Relaxed structures from a DFT study of InCp adsorbed on α-cristobalite SiO2(101) with 4.9 single silanols per nm²

They can include metastable forms and reference structures, such as a clean host or a free molecule. Learned potentials proposed many of the starting structures, and made any amorphous part.

A slab (C5H21InO64Si32), relaxed in r2SCAN+rVV10 with the first 40 atoms held:
123
Lattice="12.8567 0 0 -2.0524 12.6918 0 0 0 29" pbc="T T F"
H 7.08 2.814 5
H 3.353 5.987 5
H -0.375 9.16 5
H 8.755 12.333 5
H 1.73 0.184 5.474
H 10.859 3.357 5.474
H 7.132 6.53 5.474
H 3.405 9.703 5.474
O 5.86 1.102 6.332
O 2.133 4.275 6.332
O 11.262 7.448 6.332
O 7.535 10.621 6.332
Si 6.589 2.542 6.355
Si 2.862 5.715 6.355
Si -0.866 8.888 6.355
Si 8.264 12.061 6.355
Si 2.254 0.294 6.843
O 9.267 0.518 6.773
Si 11.383 3.467 6.843
O 5.539 3.691 6.773
Si 7.656 6.64 6.843
O 1.812 6.864 6.773
Si 3.929 9.813 6.843
O 10.941 10.037 6.773
O 0 2.816 6.898
O 9.129 5.989 6.898
O 5.402 9.162 6.898
O 1.675 12.335 6.898
Si 5.232 0.017 7.345
O 2.383 1.84 7.29
Si 1.505 3.19 7.345
O 11.512 5.013 7.29
Si 10.634 6.363 7.345
O 7.785 8.186 7.29
Si 6.907 9.536 7.345
O 4.058 11.358 7.29
O 7.806 2.577 7.414
O 4.078 5.75 7.414
O 0.351 8.923 7.414
O 9.48 12.096 7.414
Si 1.65 8.067 7.845
Si 9.104 1.718 7.856
O 10.408 2.673 7.865
Si 5.375 4.893 7.852
O 6.681 5.845 7.865
O 2.955 9.018 7.865
Si 10.78 11.237 7.855
O -0.774 12.193 7.863
O 5.269 0.663 8.821
O 1.51 3.822 8.831
O 10.667 6.981 8.833
O 6.944 10.166 8.828
O 1.435 7.498 9.338
O 8.901 1.153 9.356
O 5.155 4.338 9.353
O 10.603 10.655 9.353
O 1.794 11.646 10.205
Si 4.607 0.382 10.258
O 0.089 2.156 10.28
Si 0.867 3.575 10.289
O 9.21 5.339 10.288
Si 10.022 6.742 10.289
O 5.569 8.463 10.278
Si 6.308 9.903 10.28
O 3.564 1.56 10.611
O 9.017 7.963 10.616
O 5.261 11.087 10.611
O -0.14 4.78 10.656
Si 9.389 1.333 10.892
Si 5.664 4.493 10.882
Si 1.968 7.691 10.85
Si -1.756 10.86 10.884
O 7.138 3.868 11.041
O 3.438 7.049 11.004
O 10.862 0.711 11.092
O -0.277 10.254 11.111
O 9.497 2.89 11.311
O 5.78 6.042 11.341
O 2.109 9.247 11.259
O -1.657 12.424 11.261
O 5.765 0.395 11.388
Si 12.398 1.099 11.388
O 2.057 3.583 11.388
Si 8.665 4.27 11.384
O 11.182 6.743 11.414
Si 4.961 7.435 11.372
O 7.474 9.949 11.399
Si 1.269 10.623 11.354
Si 5.03 12.219 11.748
O 8.35 0.524 11.837
Si 3.356 2.692 11.751
O 4.642 3.671 11.83
Si -0.33 5.924 11.796
O 0.938 6.927 11.827
Si 8.796 9.083 11.766
O 10.077 10.061 11.849
O 5.154 8.212 12.798
O 1.491 11.324 12.812
O 12.527 1.736 12.873
O 8.882 4.863 12.881
H 8.728 5.801 13.042
H 2.402 11.305 13.139
H 0.559 1.906 13.207
O 3.033 1.992 13.184
H 2.699 5.33 13.164
O 8.548 8.332 13.191
O 4.681 11.483 13.162
H 3.289 1.068 13.288
O -0.422 5.3 13.285
H 5.011 10.582 13.26
H 11.696 4.712 13.469
H 7.635 8.355 13.495
H 4.7 7.829 13.568
C 3.194 5.833 13.979
H 1.886 7.609 14.3
H 4.967 4.545 14.378
C 4.389 5.424 14.623
C 2.765 7.046 14.579
C 4.698 6.379 15.621
C 3.698 7.384 15.593
H 3.653 8.254 16.233
H 5.553 6.353 16.281
In 2.433 5.167 16.355

A slab (C5H21InO64Si32), relaxed in r2SCAN+rVV10 with the first 40 atoms held:
123
Lattice="12.8567 0 0 -2.0524 12.6918 0 0 0 29" pbc="T T F"
H 7.08 2.814 5
H 3.353 5.987 5
H -0.375 9.16 5
H 8.755 12.333 5
H 1.73 0.184 5.474
H 10.859 3.357 5.474
H 7.132 6.53 5.474
H 3.405 9.703 5.474
O 5.86 1.102 6.332
O 2.133 4.275 6.332
O 11.262 7.448 6.332
O 7.535 10.621 6.332
Si 6.589 2.542 6.355
Si 2.862 5.715 6.355
Si -0.866 8.888 6.355
Si 8.264 12.061 6.355
Si 2.254 0.294 6.843
O 9.267 0.518 6.773
Si 11.383 3.467 6.843
O 5.539 3.691 6.773
Si 7.656 6.64 6.843
O 1.812 6.864 6.773
Si 3.929 9.813 6.843
O 10.941 10.037 6.773
O 0 2.816 6.898
O 9.129 5.989 6.898
O 5.402 9.162 6.898
O 1.675 12.335 6.898
Si 5.232 0.017 7.345
O 2.383 1.84 7.29
Si 1.505 3.19 7.345
O 11.512 5.013 7.29
Si 10.634 6.363 7.345
O 7.785 8.186 7.29
Si 6.907 9.536 7.345
O 4.058 11.358 7.29
O 7.806 2.577 7.414
O 4.078 5.75 7.414
O 0.351 8.923 7.414
O 9.48 12.096 7.414
Si 1.646 8.065 7.848
Si 9.105 1.718 7.855
O 10.408 2.673 7.864
Si 5.376 4.894 7.854
O 6.682 5.845 7.865
O 2.954 9.014 7.866
Si 10.782 11.239 7.852
O -0.774 12.196 7.862
O 5.261 0.652 8.827
O 1.543 3.832 8.822
O 10.646 6.992 8.831
O 6.944 10.149 8.835
O 1.399 7.493 9.337
O 8.911 1.152 9.357
O 5.168 4.341 9.36
O 10.609 10.676 9.355
O 0.078 2.144 10.198
O 1.801 11.627 10.23
Si 4.608 0.368 10.268
Si 0.862 3.559 10.251
O 9.201 5.326 10.259
Si 9.989 6.744 10.281
O 5.502 8.48 10.267
Si 6.297 9.891 10.288
O 3.561 1.55 10.617
O -0.164 4.753 10.593
O 8.982 7.953 10.634
O 5.276 11.105 10.606
Si 9.385 1.348 10.895
Si 5.639 4.518 10.899
Si 1.919 7.658 10.858
Si 11.088 10.886 10.89
O 3.39 7.017 10.988
O 10.865 0.749 11.125
O 7.113 3.905 11.113
O -0.297 10.274 11.137
O 9.487 2.91 11.294
O 2.056 9.21 11.284
O -1.654 12.452 11.277
O 5.768 0.397 11.395
Si 12.41 1.13 11.357
O 2.018 3.557 11.386
Si 8.652 4.29 11.385
O 5.737 6.067 11.351
O 11.159 6.737 11.398
Si 4.9 7.452 11.368
O 7.449 9.906 11.419
Si 1.258 10.609 11.377
Si 3.335 2.688 11.745
Si -0.382 5.869 11.748
O 8.349 0.541 11.842
O 4.604 3.685 11.828
O 0.891 6.865 11.826
Si 8.796 9.081 11.793
O 10.035 10.116 11.834
Si 5.037 12.222 11.753
O -0.23 1.862 12.803
O 5.044 8.251 12.775
O 1.499 11.305 12.834
O 8.798 4.973 12.856
H 0.667 1.803 13.161
O 2.993 1.989 13.179
H -0.469 4.187 13.216
O -0.665 5.131 13.171
H 9.693 5.071 13.202
H 2.627 5.253 13.242
H 2.411 11.271 13.157
O 4.694 11.482 13.164
H 3.327 1.096 13.321
H 8.285 7.538 13.316
O 8.699 8.404 13.256
H 5.041 10.587 13.27
H 4.781 7.795 13.589
C 3.116 5.81 14.027
H 5.056 4.74 14.277
H 1.647 7.43 14.445
C 4.399 5.546 14.57
C 2.599 6.967 14.66
C 4.676 6.544 15.539
C 3.562 7.422 15.594
H 5.581 6.629 16.123
H 3.471 8.292 16.229
In 2.679 5.094 16.485

A slab (C5H21InO64Si32), relaxed in r2SCAN+rVV10 with the first 40 atoms held:
123
Lattice="12.8567 0 0 -2.0524 12.6918 0 0 0 29" pbc="T T F"
H 7.08 2.814 5
H 3.353 5.987 5
H -0.375 9.16 5
H 8.755 12.333 5
H 1.73 0.184 5.474
H 10.859 3.357 5.474
H 7.132 6.53 5.474
H 3.405 9.703 5.474
O 5.86 1.102 6.332
O 2.133 4.275 6.332
O 11.262 7.448 6.332
O 7.535 10.621 6.332
Si 6.589 2.542 6.355
Si 2.862 5.715 6.355
Si -0.866 8.888 6.355
Si 8.264 12.061 6.355
Si 2.254 0.294 6.843
O 9.267 0.518 6.773
Si 11.383 3.467 6.843
O 5.539 3.691 6.773
Si 7.656 6.64 6.843
O 1.812 6.864 6.773
Si 3.929 9.813 6.843
O 10.941 10.037 6.773
O 0 2.816 6.898
O 9.129 5.989 6.898
O 5.402 9.162 6.898
O 1.675 12.335 6.898
Si 5.232 0.017 7.345
O 2.383 1.84 7.29
Si 1.505 3.19 7.345
O 11.512 5.013 7.29
Si 10.634 6.363 7.345
O 7.785 8.186 7.29
Si 6.907 9.536 7.345
O 4.058 11.358 7.29
O 7.806 2.577 7.414
O 4.078 5.75 7.414
O 0.351 8.923 7.414
O 9.48 12.096 7.414
Si 1.647 8.065 7.848
Si 9.105 1.718 7.854
O 10.408 2.673 7.864
Si 5.376 4.893 7.854
O 6.681 5.844 7.865
O 2.954 9.015 7.866
Si 10.782 11.239 7.852
O -0.773 12.195 7.862
O 5.265 0.657 8.824
O 1.544 3.834 8.821
O 10.64 6.986 8.836
O 6.941 10.154 8.833
O 1.409 7.494 9.338
O 8.913 1.144 9.354
O 5.161 4.334 9.355
O 10.61 10.677 9.356
O 0.077 2.149 10.197
O 1.81 11.629 10.224
Si 4.612 0.373 10.265
Si 0.864 3.563 10.251
O 9.197 5.336 10.287
Si 9.991 6.75 10.293
O 5.517 8.476 10.273
Si 6.298 9.895 10.287
O 3.56 1.549 10.615
O -0.159 4.76 10.595
O 8.995 7.968 10.647
O 5.27 11.102 10.608
Si 9.39 1.345 10.89
Si 5.641 4.505 10.893
Si 1.929 7.664 10.859
Si -1.759 10.891 10.887
O 3.4 7.023 10.997
O 10.87 0.745 11.12
O 7.112 3.882 11.091
O -0.287 10.278 11.129
O 9.493 2.908 11.279
O 5.746 6.055 11.34
O 2.068 9.216 11.283
O -1.644 12.457 11.271
O 5.771 0.403 11.392
Si 12.413 1.132 11.354
O 2.02 3.559 11.385
Si 8.644 4.279 11.391
O 11.166 6.738 11.406
Si 4.915 7.443 11.368
O 7.454 9.923 11.413
Si 1.267 10.614 11.373
Si 3.335 2.686 11.744
O 8.355 0.539 11.838
O 4.605 3.68 11.829
Si -0.372 5.874 11.753
O 0.898 6.875 11.825
Si 8.802 9.104 11.797
O 10.053 10.123 11.84
Si 5.038 12.226 11.751
O -0.23 1.863 12.801
O 5.083 8.227 12.784
O 1.505 11.313 12.829
O 8.749 4.924 12.878
H 0.667 1.808 13.16
O 2.99 1.984 13.176
H -0.474 4.186 13.211
O -0.627 5.139 13.181
H 9.628 5.129 13.216
H 2.65 5.27 13.226
H 2.417 11.282 13.152
O 4.691 11.494 13.165
H 3.32 1.089 13.313
O 8.695 8.455 13.273
H 5.055 10.608 13.287
H 8.023 7.781 13.408
H 4.754 7.79 13.585
C 3.13 5.82 14.02
H 5.045 4.72 14.32
H 1.677 7.465 14.4
C 4.394 5.536 14.595
C 2.616 6.988 14.638
C 4.663 6.53 15.57
C 3.564 7.428 15.596
H 5.554 6.599 16.177
H 3.471 8.299 16.227
In 2.611 5.118 16.464

A slab (C5H21InO64Si32), relaxed in r2SCAN+rVV10 with the first 40 atoms held:
123
Lattice="12.8567 0 0 -2.0524 12.6918 0 0 0 29" pbc="T T F"
H 7.08 2.814 5
H 3.353 5.987 5
H -0.375 9.16 5
H 8.755 12.333 5
H 1.73 0.184 5.474
H 10.859 3.357 5.474
H 7.132 6.53 5.474
H 3.405 9.703 5.474
O 5.86 1.102 6.332
O 2.133 4.275 6.332
O 11.262 7.448 6.332
O 7.535 10.621 6.332
Si 6.589 2.542 6.355
Si 2.862 5.715 6.355
Si -0.866 8.888 6.355
Si 8.264 12.061 6.355
Si 2.254 0.294 6.843
O 9.267 0.518 6.773
Si 11.383 3.467 6.843
O 5.539 3.691 6.773
Si 7.656 6.64 6.843
O 1.812 6.864 6.773
Si 3.929 9.813 6.843
O 10.941 10.037 6.773
O 0 2.816 6.898
O 9.129 5.989 6.898
O 5.402 9.162 6.898
O 1.675 12.335 6.898
Si 5.232 0.017 7.345
O 2.383 1.84 7.29
Si 1.505 3.19 7.345
O 11.512 5.013 7.29
Si 10.634 6.363 7.345
O 7.785 8.186 7.29
Si 6.907 9.536 7.345
O 4.058 11.358 7.29
O 7.806 2.577 7.414
O 4.078 5.75 7.414
O 0.351 8.923 7.414
O 9.48 12.096 7.414
Si 10.779 11.24 7.846
Si 9.106 1.718 7.855
O 10.408 2.674 7.864
Si 5.376 4.892 7.855
O 6.68 5.846 7.865
Si 1.649 8.066 7.851
O 2.954 9.018 7.865
O -0.772 12.191 7.865
O 5.269 0.648 8.827
O 1.541 3.837 8.821
O 10.641 6.993 8.832
O 6.94 10.156 8.832
O 1.432 7.506 9.35
O 10.566 10.672 9.341
O 8.93 1.137 9.354
O 5.171 4.326 9.355
O 0.123 2.124 10.206
Si 4.633 0.387 10.28
Si 0.88 3.554 10.258
O 9.217 5.331 10.283
Si 9.999 6.748 10.291
O 5.487 8.514 10.289
Si 6.298 9.917 10.289
O 1.839 11.641 10.279
O 3.589 1.572 10.613
O -0.167 4.728 10.614
O 5.293 11.137 10.617
O 8.996 7.957 10.657
Si 9.426 1.343 10.885
Si 5.663 4.506 10.89
Si 1.942 7.665 10.877
Si -1.758 10.863 10.854
O 3.416 7.041 11.044
O -0.287 10.221 11.009
O 10.905 0.736 11.112
O 7.134 3.878 11.084
O 9.527 2.907 11.263
O 5.777 6.063 11.307
O 2.058 9.215 11.33
O -1.618 12.419 11.263
O 5.801 0.431 11.398
Si 12.452 1.104 11.356
O 2.038 3.571 11.387
Si 8.668 4.271 11.387
O 11.188 6.751 11.392
Si 4.944 7.442 11.383
O 7.46 9.92 11.411
Si 1.237 10.607 11.371
Si 3.356 2.705 11.749
O 4.623 3.702 11.838
Si -0.367 5.863 11.751
O 0.918 6.842 11.822
Si 8.803 9.098 11.798
O 10.074 10.096 11.835
Si 5.069 12.258 11.767
O 8.402 0.545 11.85
O -0.184 1.808 12.812
O 1.435 11.377 12.8
O 8.784 4.906 12.874
O 5.165 8.034 12.881
H 4.999 8.969 13.045
H 0.726 1.792 13.14
O 3.005 1.972 13.164
H 9.666 5.095 13.212
O -0.676 5.166 13.189
H -0.975 8.493 13.164
O 4.819 11.506 13.191
H 3.349 1.078 13.274
H -0.441 4.236 13.281
O 8.699 8.472 13.286
H 7.935 7.919 13.476
H 3.903 11.524 13.489
H 0.984 10.987 13.567
C -0.463 8.972 13.984
H 1.323 7.68 14.303
H 11.087 10.731 14.39
C 0.748 8.548 14.588
C -0.883 10.164 14.63
C 1.077 9.473 15.607
C 0.073 10.474 15.634
H 1.948 9.431 16.244
H 0.04 11.324 16.3
In -1.161 8.224 16.356
